Relaxed structures from a DFT study of CH3C(CH3)NH adsorbed on Mo(111)

They can include metastable forms and reference structures, such as a clean host or a free molecule. Learned potentials proposed many of the starting structures, and made any amorphous part.

A slab (C3H7Mo84N), relaxed in rev-vdW-DF2 with the first 42 atoms held:
95
Lattice="11.7814 0 0 -5.8907 10.203 0 0 0 27.5" pbc="T T F"
Mo 9.257 0.486 6
Mo 1.683 1.943 6
Mo 5.891 3.401 6
Mo -1.683 4.859 6
Mo 2.525 6.316 6
Mo 6.732 7.774 6
Mo -0.841 9.231 6
Mo 6.732 0.972 6.909
Mo -0.841 2.429 6.909
Mo 3.366 3.887 6.909
Mo 7.574 5.344 6.909
Mo 0 6.802 6.909
Mo 4.208 8.26 6.909
Mo -3.366 9.717 6.909
Mo 0 0 7.818
Mo 4.208 1.458 7.818
Mo 8.415 2.915 7.818
Mo 0.842 4.373 7.818
Mo 5.049 5.83 7.818
Mo -2.525 7.288 7.818
Mo 1.683 8.745 7.818
Mo 9.257 0.486 8.727
Mo 1.683 1.943 8.727
Mo 5.891 3.401 8.727
Mo -1.683 4.859 8.727
Mo 2.525 6.316 8.727
Mo 6.732 7.774 8.727
Mo -0.841 9.231 8.727
Mo 6.732 0.972 9.636
Mo -0.841 2.429 9.636
Mo 3.366 3.887 9.636
Mo 7.574 5.344 9.636
Mo 0 6.802 9.636
Mo 4.208 8.26 9.636
Mo -3.366 9.717 9.636
Mo 0 0 10.545
Mo 4.208 1.458 10.545
Mo 8.415 2.915 10.545
Mo 0.842 4.373 10.545
Mo 5.049 5.83 10.545
Mo -2.525 7.288 10.545
Mo 1.683 8.745 10.545
Mo 9.256 0.485 11.465
Mo 1.686 1.944 11.466
Mo 5.889 3.403 11.465
Mo -1.685 4.857 11.465
Mo 2.523 6.32 11.464
Mo 6.729 7.776 11.466
Mo -0.841 9.232 11.465
Mo 6.731 0.963 12.392
Mo -0.844 2.419 12.399
Mo 3.372 3.887 12.397
Mo 7.563 5.34 12.397
Mo -0.002 6.798 12.392
Mo 4.201 8.266 12.375
Mo -3.372 9.713 12.398
Mo 4.202 1.46 13.289
Mo 8.414 2.921 13.296
Mo 0.834 4.36 13.296
Mo 5.034 5.855 13.303
Mo -2.526 7.281 13.289
Mo 1.704 8.743 13.31
Mo 5.876 10.197 13.295
Mo 2.517 6.31 14.23
Mo 6.715 7.77 14.238
Mo 9.253 0.484 14.259
Mo 1.675 1.944 14.265
Mo 5.885 3.394 14.274
Mo -1.69 4.86 14.283
Mo -0.839 9.23 14.275
Mo 6.728 0.974 15.021
Mo -0.846 2.393 15.033
Mo 3.378 3.908 15.028
Mo 7.534 5.35 15.033
Mo 0.009 6.788 15.021
Mo -3.388 9.708 15.008
Mo 4.226 8.262 15.136
Mo 4.197 1.452 15.734
Mo 8.399 2.919 15.741
Mo 0.825 4.357 15.741
Mo -2.514 7.288 15.728
Mo 5.06 5.807 15.83
Mo 1.567 8.767 15.761
Mo 5.845 10.17 15.832
N 4.325 7.406 17.105
C 4.872 8.713 17.434
H 3.462 7.201 17.624
H 6.804 7.755 17.738
H -4.82 9.521 17.681
H 2.922 9.625 17.842
C 6.282 8.681 18.018
C 3.928 9.537 18.298
H 10.18 0.367 18.432
H 6.253 8.788 19.118
H 3.821 9.083 19.304

A slab (C3H7Mo84N), relaxed in rev-vdW-DF2 with the first 42 atoms held:
95
Lattice="11.7814 0 0 -5.8907 10.203 0 0 0 27.5" pbc="T T F"
Mo 9.257 0.486 6
Mo 1.683 1.943 6
Mo 5.891 3.401 6
Mo -1.683 4.859 6
Mo 2.525 6.316 6
Mo 6.732 7.774 6
Mo -0.841 9.231 6
Mo 6.732 0.972 6.909
Mo -0.841 2.429 6.909
Mo 3.366 3.887 6.909
Mo 7.574 5.344 6.909
Mo 0 6.802 6.909
Mo 4.208 8.26 6.909
Mo -3.366 9.717 6.909
Mo 0 0 7.818
Mo 4.208 1.458 7.818
Mo 8.415 2.915 7.818
Mo 0.842 4.373 7.818
Mo 5.049 5.83 7.818
Mo -2.525 7.288 7.818
Mo 1.683 8.745 7.818
Mo 9.257 0.486 8.727
Mo 1.683 1.943 8.727
Mo 5.891 3.401 8.727
Mo -1.683 4.859 8.727
Mo 2.525 6.316 8.727
Mo 6.732 7.774 8.727
Mo -0.841 9.231 8.727
Mo 6.732 0.972 9.636
Mo -0.841 2.429 9.636
Mo 3.366 3.887 9.636
Mo 7.574 5.344 9.636
Mo 0 6.802 9.636
Mo 4.208 8.26 9.636
Mo -3.366 9.717 9.636
Mo 0 0 10.545
Mo 4.208 1.458 10.545
Mo 8.415 2.915 10.545
Mo 0.842 4.373 10.545
Mo 5.049 5.83 10.545
Mo -2.525 7.288 10.545
Mo 1.683 8.745 10.545
Mo 9.256 0.485 11.465
Mo 1.683 1.944 11.462
Mo 5.891 3.397 11.466
Mo -1.682 4.859 11.466
Mo 2.525 6.315 11.467
Mo 6.732 7.775 11.465
Mo -0.837 9.232 11.465
Mo 6.74 0.966 12.376
Mo -0.852 2.426 12.395
Mo 3.365 3.872 12.395
Mo 7.573 5.334 12.4
Mo 0.002 6.798 12.391
Mo 4.205 8.255 12.395
Mo -3.363 9.72 12.398
Mo 0.003 0.003 13.295
Mo 4.227 1.451 13.305
Mo 8.406 2.9 13.296
Mo 0.837 4.37 13.292
Mo 5.042 5.83 13.29
Mo -2.539 7.289 13.293
Mo 1.675 8.767 13.308
Mo 5.884 3.388 14.236
Mo -0.852 9.233 14.233
Mo 9.249 0.487 14.26
Mo 1.669 1.948 14.267
Mo -1.692 4.859 14.268
Mo 2.514 6.313 14.284
Mo 6.726 7.78 14.275
Mo -0.881 2.434 15.028
Mo 3.369 3.85 15.03
Mo 7.561 5.32 15.014
Mo -0.019 6.807 15.017
Mo 4.21 8.267 15.022
Mo -3.347 9.738 15.032
Mo 6.727 0.992 15.133
Mo 0.006 0.001 15.739
Mo 0.829 4.367 15.738
Mo 5.031 5.838 15.728
Mo -2.533 7.275 15.736
Mo 4.171 1.467 15.833
Mo 8.382 2.876 15.836
Mo 1.719 8.635 15.758
N 5.857 0.978 17.105
C 7.076 1.697 17.432
H 5.782 0.086 17.61
H 5.86 3.476 17.745
H 7.586 3.881 17.675
H 2.357 10.092 17.837
C 6.853 3.089 18.016
C 8.024 0.874 18.294
H 8.999 1.372 18.423
H 6.972 3.076 19.115
H 7.592 0.705 19.301

A slab (C3H7Mo84N), relaxed in rev-vdW-DF2 with the first 42 atoms held:
95
Lattice="11.7814 0 0 -5.8907 10.203 0 0 0 27.5" pbc="T T F"
Mo 9.257 0.486 6
Mo 1.683 1.943 6
Mo 5.891 3.401 6
Mo -1.683 4.859 6
Mo 2.525 6.316 6
Mo 6.732 7.774 6
Mo -0.841 9.231 6
Mo 6.732 0.972 6.909
Mo -0.841 2.429 6.909
Mo 3.366 3.887 6.909
Mo 7.574 5.344 6.909
Mo 0 6.802 6.909
Mo 4.208 8.26 6.909
Mo -3.366 9.717 6.909
Mo 0 0 7.818
Mo 4.208 1.458 7.818
Mo 8.415 2.915 7.818
Mo 0.842 4.373 7.818
Mo 5.049 5.83 7.818
Mo -2.525 7.288 7.818
Mo 1.683 8.745 7.818
Mo 9.257 0.486 8.727
Mo 1.683 1.943 8.727
Mo 5.891 3.401 8.727
Mo -1.683 4.859 8.727
Mo 2.525 6.316 8.727
Mo 6.732 7.774 8.727
Mo -0.841 9.231 8.727
Mo 6.732 0.972 9.636
Mo -0.841 2.429 9.636
Mo 3.366 3.887 9.636
Mo 7.574 5.344 9.636
Mo 0 6.802 9.636
Mo 4.208 8.26 9.636
Mo -3.366 9.717 9.636
Mo 0 0 10.545
Mo 4.208 1.458 10.545
Mo 8.415 2.915 10.545
Mo 0.842 4.373 10.545
Mo 5.049 5.83 10.545
Mo -2.525 7.288 10.545
Mo 1.683 8.745 10.545
Mo 9.259 0.487 11.468
Mo 1.682 1.944 11.464
Mo 5.889 3.402 11.466
Mo -1.681 4.862 11.468
Mo 2.521 6.32 11.463
Mo 6.733 7.774 11.464
Mo -0.839 9.232 11.467
Mo 6.731 0.966 12.394
Mo -0.834 2.431 12.397
Mo 3.358 3.881 12.396
Mo 7.577 5.343 12.4
Mo -0.006 6.808 12.372
Mo 4.205 8.259 12.389
Mo -3.364 9.704 12.395
Mo 4.194 1.461 13.297
Mo 8.412 2.911 13.29
Mo 0.83 4.395 13.303
Mo 5.048 5.822 13.293
Mo -2.515 7.291 13.297
Mo 1.663 8.729 13.308
Mo 5.889 10.201 13.292
Mo -1.681 4.865 14.242
Mo 2.519 6.311 14.225
Mo 9.252 0.483 14.284
Mo 1.674 1.936 14.271
Mo 5.876 3.398 14.276
Mo 6.726 7.77 14.268
Mo -0.853 9.226 14.256
Mo 6.715 0.972 15.02
Mo -0.822 2.454 15.031
Mo 3.327 3.896 15.031
Mo 7.588 5.347 15.017
Mo 4.202 8.24 15.017
Mo -3.362 9.683 15.032
Mo -0.024 6.789 15.13
Mo 4.189 1.462 15.738
Mo 8.398 2.897 15.728
Mo 5.048 5.829 15.738
Mo 5.882 10.196 15.738
Mo 0.836 4.344 15.83
Mo -2.488 7.283 15.84
Mo 1.749 8.834 15.759
N 0.427 6.056 17.102
C -0.803 6.756 17.429
H -2.953 6.085 17.64
H 1.238 6.429 17.613
H -1.727 4.815 17.773
H 0.191 8.668 17.825
C -1.902 5.874 18.013
C -0.56 7.993 18.282
H -1.473 8.599 18.4
H -1.982 6.014 19.106
H -0.205 7.71 19.294
